Relaxed structures from a DFT study of EtOH adsorbed on bare Pt(111)

They can include metastable forms and reference structures, such as a clean host or a free molecule. Learned potentials proposed many of the starting structures, and made any amorphous part.

A slab (C2H6OPt64), relaxed in r2SCAN+rVV10 with the first 32 atoms held:
73
Lattice="11.1024 0 0 -5.5512 9.615 0 0 0 28" pbc="T T F"
Pt 0 1.603 5
Pt 2.776 1.603 5
Pt 5.551 1.603 5
Pt 8.327 1.603 5
Pt -1.388 4.006 5
Pt 1.388 4.006 5
Pt 4.163 4.006 5
Pt 6.939 4.006 5
Pt -2.776 6.41 5
Pt 0 6.41 5
Pt 2.776 6.41 5
Pt 5.551 6.41 5
Pt -4.163 8.814 5
Pt -1.388 8.814 5
Pt 1.388 8.814 5
Pt 4.163 8.814 5
Pt 1.388 0.801 7.266
Pt 4.163 0.801 7.266
Pt 6.939 0.801 7.266
Pt 9.715 0.801 7.266
Pt 0 3.205 7.266
Pt 2.776 3.205 7.266
Pt 5.551 3.205 7.266
Pt 8.327 3.205 7.266
Pt -1.388 5.609 7.266
Pt 1.388 5.609 7.266
Pt 4.163 5.609 7.266
Pt 6.939 5.609 7.266
Pt -2.776 8.012 7.266
Pt 0 8.012 7.266
Pt 2.776 8.012 7.266
Pt 5.551 8.012 7.266
Pt 1.379 2.399 9.504
Pt 4.156 2.399 9.51
Pt 6.934 2.398 9.508
Pt 9.71 2.397 9.504
Pt -0.008 4.815 9.531
Pt 2.77 4.803 9.511
Pt 5.544 4.804 9.509
Pt 8.318 4.801 9.509
Pt -1.385 7.202 9.527
Pt 1.378 7.205 9.524
Pt 4.158 7.21 9.503
Pt 6.932 7.209 9.505
Pt -2.785 9.609 9.503
Pt -0.006 9.613 9.509
Pt 2.773 9.609 9.503
Pt 5.544 9.61 9.511
Pt -0.015 1.588 11.793
Pt 2.76 1.593 11.793
Pt 5.537 1.596 11.794
Pt 8.312 1.589 11.793
Pt -1.416 3.972 11.785
Pt 1.385 3.976 11.785
Pt 4.151 3.994 11.794
Pt 6.916 3.99 11.794
Pt -2.819 6.395 11.781
Pt -0.028 6.386 11.838
Pt 2.779 6.398 11.786
Pt 5.53 6.4 11.793
Pt -4.182 8.806 11.794
Pt -1.412 8.828 11.78
Pt 1.381 8.821 11.784
Pt 4.149 8.803 11.793
O 0.19 6.479 14.106
H 1.065 6.898 14.113
H -2.48 6.274 14.176
H -0.928 8.225 14.345
C -0.726 7.293 14.891
C -1.982 6.506 15.129
H -1.77 5.566 15.64
H -2.679 7.094 15.728
H -0.218 7.533 15.829

A slab (C2H6OPt64), relaxed in r2SCAN+rVV10 with the first 32 atoms held:
73
Lattice="11.1024 0 0 -5.5512 9.615 0 0 0 28" pbc="T T F"
Pt 0 1.603 5
Pt 2.776 1.603 5
Pt 5.551 1.603 5
Pt 8.327 1.603 5
Pt -1.388 4.006 5
Pt 1.388 4.006 5
Pt 4.163 4.006 5
Pt 6.939 4.006 5
Pt -2.776 6.41 5
Pt 0 6.41 5
Pt 2.776 6.41 5
Pt 5.551 6.41 5
Pt -4.163 8.814 5
Pt -1.388 8.814 5
Pt 1.388 8.814 5
Pt 4.163 8.814 5
Pt 1.388 0.801 7.266
Pt 4.163 0.801 7.266
Pt 6.939 0.801 7.266
Pt 9.715 0.801 7.266
Pt 0 3.205 7.266
Pt 2.776 3.205 7.266
Pt 5.551 3.205 7.266
Pt 8.327 3.205 7.266
Pt -1.388 5.609 7.266
Pt 1.388 5.609 7.266
Pt 4.163 5.609 7.266
Pt 6.939 5.609 7.266
Pt -2.776 8.012 7.266
Pt 0 8.012 7.266
Pt 2.776 8.012 7.266
Pt 5.551 8.012 7.266
Pt 2.765 0.002 9.526
Pt 5.545 0.008 9.504
Pt 8.321 0.008 9.504
Pt 1.382 2.412 9.509
Pt 4.162 2.409 9.502
Pt 6.933 2.409 9.51
Pt 9.707 2.407 9.504
Pt -0.007 4.813 9.51
Pt 2.771 4.812 9.509
Pt 5.547 4.811 9.504
Pt 8.318 4.811 9.502
Pt -4.169 7.223 9.525
Pt -1.392 7.215 9.51
Pt 1.382 7.218 9.509
Pt 4.156 7.215 9.51
Pt -5.545 9.612 9.531
Pt -0.03 1.64 11.783
Pt 2.775 1.635 11.78
Pt 5.54 1.614 11.793
Pt 8.307 1.617 11.793
Pt -1.405 4.023 11.792
Pt 1.375 4.026 11.794
Pt 4.152 4.019 11.793
Pt 6.927 4.019 11.791
Pt -2.775 6.408 11.787
Pt -0.009 6.42 11.796
Pt 2.758 6.419 11.794
Pt 5.527 6.407 11.783
Pt -4.192 8.836 11.838
Pt -1.38 8.821 11.786
Pt 1.372 8.826 11.793
Pt 4.122 8.824 11.785
H -3.25 8.1 14.121
O -4.027 8.679 14.11
H 0.089 1.319 14.173
H 2.542 0.871 14.35
C 1.813 0.256 14.895
C 0.527 0.995 15.129
H -0.202 0.368 15.643
H 0.717 1.891 15.722
H -3.29 9.536 15.834

A slab (C2H6OPt64), relaxed in r2SCAN+rVV10 with the first 32 atoms held:
73
Lattice="11.1024 0 0 -5.5512 9.615 0 0 0 28" pbc="T T F"
Pt 0 1.603 5
Pt 2.776 1.603 5
Pt 5.551 1.603 5
Pt 8.327 1.603 5
Pt -1.388 4.006 5
Pt 1.388 4.006 5
Pt 4.163 4.006 5
Pt 6.939 4.006 5
Pt -2.776 6.41 5
Pt 0 6.41 5
Pt 2.776 6.41 5
Pt 5.551 6.41 5
Pt -4.163 8.814 5
Pt -1.388 8.814 5
Pt 1.388 8.814 5
Pt 4.163 8.814 5
Pt 1.388 0.801 7.266
Pt 4.163 0.801 7.266
Pt 6.939 0.801 7.266
Pt 9.715 0.801 7.266
Pt 0 3.205 7.266
Pt 2.776 3.205 7.266
Pt 5.551 3.205 7.266
Pt 8.327 3.205 7.266
Pt -1.388 5.609 7.266
Pt 1.388 5.609 7.266
Pt 4.163 5.609 7.266
Pt 6.939 5.609 7.266
Pt -2.776 8.012 7.266
Pt 0 8.012 7.266
Pt 2.776 8.012 7.266
Pt 5.551 8.012 7.266
Pt 8.322 -0.001 9.503
Pt 1.378 2.398 9.503
Pt 4.158 2.401 9.509
Pt 6.936 2.399 9.503
Pt 9.708 2.399 9.511
Pt -0.009 4.803 9.504
Pt 2.768 4.803 9.51
Pt 5.546 4.802 9.508
Pt 8.323 4.801 9.504
Pt -1.395 7.218 9.531
Pt 1.383 7.207 9.511
Pt 4.157 7.208 9.51
Pt 6.93 7.205 9.51
Pt -2.772 9.605 9.528
Pt -0.009 9.608 9.523
Pt 5.545 9.613 9.505
Pt -0.018 1.595 11.794
Pt 2.752 1.617 11.78
Pt 5.545 1.609 11.783
Pt 8.313 1.592 11.793
Pt -1.402 3.992 11.793
Pt 1.372 3.997 11.793
Pt 4.15 4 11.795
Pt 6.924 3.993 11.793
Pt -2.803 6.376 11.786
Pt -0.002 6.38 11.785
Pt 2.764 6.397 11.795
Pt 5.529 6.394 11.795
Pt -4.206 8.8 11.783
Pt -1.415 8.79 11.837
Pt 1.393 8.802 11.786
Pt 4.143 8.804 11.794
O -1.185 8.868 14.103
H -0.291 9.242 14.107
H -3.86 8.786 14.183
H 3.332 1.05 14.347
C 3.493 0.109 14.892
C -3.349 8.997 15.135
H -3.178 8.05 15.647
H 1.535 0.002 15.734
H 4.016 0.324 15.828

A slab (C2H6OPt64), relaxed in r2SCAN+rVV10 with the first 32 atoms held:
73
Lattice="11.1024 0 0 -5.5512 9.615 0 0 0 28" pbc="T T F"
Pt 0 1.603 5
Pt 2.776 1.603 5
Pt 5.551 1.603 5
Pt 8.327 1.603 5
Pt -1.388 4.006 5
Pt 1.388 4.006 5
Pt 4.163 4.006 5
Pt 6.939 4.006 5
Pt -2.776 6.41 5
Pt 0 6.41 5
Pt 2.776 6.41 5
Pt 5.551 6.41 5
Pt -4.163 8.814 5
Pt -1.388 8.814 5
Pt 1.388 8.814 5
Pt 4.163 8.814 5
Pt 1.388 0.801 7.266
Pt 4.163 0.801 7.266
Pt 6.939 0.801 7.266
Pt 9.715 0.801 7.266
Pt 0 3.205 7.266
Pt 2.776 3.205 7.266
Pt 5.551 3.205 7.266
Pt 8.327 3.205 7.266
Pt -1.388 5.609 7.266
Pt 1.388 5.609 7.266
Pt 4.163 5.609 7.266
Pt 6.939 5.609 7.266
Pt -2.776 8.012 7.266
Pt 0 8.012 7.266
Pt 2.776 8.012 7.266
Pt 5.551 8.012 7.266
Pt -0.001 0.005 9.511
Pt 2.772 0.004 9.504
Pt 5.55 0.008 9.51
Pt 8.329 0.004 9.504
Pt -1.387 2.405 9.503
Pt 1.385 2.406 9.503
Pt 4.161 2.408 9.509
Pt 6.939 2.408 9.509
Pt -2.778 4.811 9.51
Pt -0.001 4.816 9.524
Pt 2.776 4.81 9.51
Pt 5.55 4.814 9.51
Pt -4.164 7.219 9.504
Pt -1.379 7.212 9.53
Pt 1.378 7.212 9.529
Pt 4.163 7.22 9.503
Pt -0.002 1.613 11.793
Pt 2.771 1.616 11.793
Pt 5.549 1.621 11.795
Pt 8.327 1.616 11.793
Pt -1.402 4 11.785
Pt 1.397 4 11.786
Pt 4.165 4.014 11.795
Pt 6.933 4.015 11.794
Pt -2.803 6.42 11.783
Pt -0.007 6.435 11.832
Pt 2.8 6.418 11.779
Pt 5.55 6.422 11.793
Pt -4.168 8.827 11.793
Pt -1.401 8.849 11.786
Pt 4.163 8.827 11.794
Pt 1.396 8.851 11.784
O -0.043 6.265 14.07
H -0.078 5.301 14.165
H 2.021 6.373 14.36
H 1.079 7.843 14.659
C 1.102 6.764 14.815
C 0.978 6.383 16.268
H 0.991 5.297 16.392
H 0.056 6.775 16.698
H 1.823 6.79 16.825

A slab (C2H6OPt64), relaxed in rev-vdW-DF2 with the first 32 atoms held:
73
Lattice="11.1835 0 0 -5.5917 9.6852 0 0 0 28.2044" pbc="T T F"
Pt 0 1.615 5.037
Pt 2.796 1.615 5.037
Pt 5.591 1.615 5.037
Pt 8.388 1.615 5.037
Pt -1.398 4.035 5.037
Pt 1.398 4.035 5.037
Pt 4.193 4.035 5.037
Pt 6.99 4.035 5.037
Pt -2.796 6.457 5.037
Pt 0 6.457 5.037
Pt 2.796 6.457 5.037
Pt 5.592 6.457 5.037
Pt -4.193 8.878 5.037
Pt -1.398 8.878 5.037
Pt 1.398 8.878 5.037
Pt 4.193 8.878 5.037
Pt 1.398 0.807 7.319
Pt 4.193 0.807 7.319
Pt 6.99 0.807 7.319
Pt 9.786 0.807 7.319
Pt 0 3.228 7.319
Pt 2.796 3.228 7.319
Pt 5.592 3.228 7.319
Pt 8.388 3.228 7.319
Pt -1.398 5.65 7.319
Pt 1.398 5.65 7.319
Pt 4.193 5.65 7.319
Pt 6.99 5.65 7.319
Pt -2.796 8.07 7.319
Pt 0 8.07 7.319
Pt 2.796 8.07 7.319
Pt 5.592 8.07 7.319
Pt 5.589 -0.001 9.577
Pt 1.392 2.418 9.573
Pt 4.189 2.418 9.579
Pt 6.987 2.417 9.577
Pt 9.784 2.416 9.573
Pt 2.793 4.84 9.579
Pt 5.587 4.841 9.578
Pt 8.382 4.838 9.578
Pt -0.005 4.85 9.597
Pt -1.393 7.256 9.595
Pt 1.39 7.258 9.591
Pt 4.191 7.264 9.573
Pt 6.986 7.263 9.575
Pt -2.803 9.681 9.573
Pt 2.795 9.681 9.572
Pt 5.588 9.682 9.579
Pt -0.009 1.604 11.875
Pt 2.786 1.608 11.876
Pt 5.583 1.611 11.877
Pt 8.378 1.605 11.875
Pt -1.419 4.008 11.867
Pt 1.4 4.012 11.867
Pt 4.187 4.027 11.877
Pt 6.974 4.024 11.876
Pt -2.83 6.446 11.866
Pt -0.023 6.438 11.92
Pt 2.804 6.449 11.869
Pt 5.578 6.451 11.876
Pt -4.205 8.874 11.876
Pt -1.415 8.893 11.864
Pt 1.397 8.887 11.866
Pt 4.186 8.872 11.876
O 0.213 6.513 14.24
H 1.107 6.914 14.227
H -2.473 6.389 14.332
H -0.857 8.305 14.48
C -0.675 7.362 15.031
C -1.957 6.613 15.286
H -1.769 5.665 15.808
H -2.636 7.231 15.891
H -0.148 7.596 15.971

A slab (C2H6OPt64), relaxed in vdW-DF2 with the first 32 atoms held:
73
Lattice="11.6431 0 0 -5.8215 10.0832 0 0 0 29.3636" pbc="T T F"
Pt 0 1.681 5.243
Pt 2.911 1.681 5.243
Pt 5.821 1.681 5.243
Pt 8.732 1.681 5.243
Pt -1.456 4.201 5.243
Pt 1.456 4.201 5.243
Pt 4.366 4.201 5.243
Pt 7.277 4.201 5.243
Pt -2.911 6.722 5.243
Pt 0 6.722 5.243
Pt 2.911 6.722 5.243
Pt 5.821 6.722 5.243
Pt -4.366 9.243 5.243
Pt -1.456 9.243 5.243
Pt 1.456 9.243 5.243
Pt 4.366 9.243 5.243
Pt 1.456 0.84 7.62
Pt 4.366 0.84 7.62
Pt 7.277 0.84 7.62
Pt 10.188 0.84 7.62
Pt 0 3.361 7.62
Pt 2.911 3.361 7.62
Pt 5.821 3.361 7.62
Pt 8.732 3.361 7.62
Pt -1.456 5.882 7.62
Pt 1.456 5.882 7.62
Pt 4.366 5.882 7.62
Pt 7.277 5.882 7.62
Pt -2.911 8.402 7.62
Pt 0 8.402 7.62
Pt 2.911 8.402 7.62
Pt 5.821 8.402 7.62
Pt 1.442 2.515 9.965
Pt 4.355 2.515 9.972
Pt 7.269 2.514 9.97
Pt 10.181 2.513 9.965
Pt -0.011 5.048 9.991
Pt 2.902 5.036 9.971
Pt 5.811 5.038 9.971
Pt 8.72 5.034 9.969
Pt -1.454 7.551 9.991
Pt 1.441 7.554 9.987
Pt 4.357 7.561 9.965
Pt 7.267 7.561 9.965
Pt -2.925 10.076 9.964
Pt -0.009 10.08 9.969
Pt 2.905 10.076 9.965
Pt 5.811 10.077 9.974
Pt -0.024 1.663 12.375
Pt 2.886 1.668 12.374
Pt 5.799 1.674 12.376
Pt 8.71 1.665 12.374
Pt -1.495 4.162 12.362
Pt 1.447 4.167 12.362
Pt 4.346 4.186 12.376
Pt 7.244 4.182 12.375
Pt -2.967 6.705 12.356
Pt -0.043 6.698 12.409
Pt 2.909 6.708 12.365
Pt 5.793 6.711 12.375
Pt -4.393 9.233 12.376
Pt 4.344 9.23 12.376
Pt -1.489 9.26 12.358
Pt 1.442 9.251 12.36
O 0.189 6.723 14.909
H 1.097 7.075 14.928
H -2.509 6.676 15.055
H -0.831 8.543 15.219
C -0.674 7.596 15.744
C -1.985 6.87 15.996
H -1.813 5.917 16.5
H -2.633 7.489 16.62
H -0.137 7.788 16.676
